Relaxed surfaces of InAsTaSe (P3m1)

Miller indices refer to the conventional cell with roughly a = 3.4 Å, c = 9.2 Å. A slab's termination, or an adsorbate's site, needn't be the most stable one. Unless it was free, the lattice is the bulk crystal's, which may come from another functional.

A (0001) slab (2 As, 2 In, 2 Se and 2 Ta atoms, net moment 0.9 μB), relaxed in r2SCAN+rVV10 with the first 3 atoms held:
8
Lattice="3.4627 0 0 -1.7314 2.9988 0 0 0 29.7315" pbc="T T F"
Ta 0 1.999 11.769
Se 0 0 13.445
In 0 0 16.286
In 0 0 7.443
As 0 0 10.157
As 0 0 18.997
Ta 0 1.999 20.61
Se 0 0 22.281
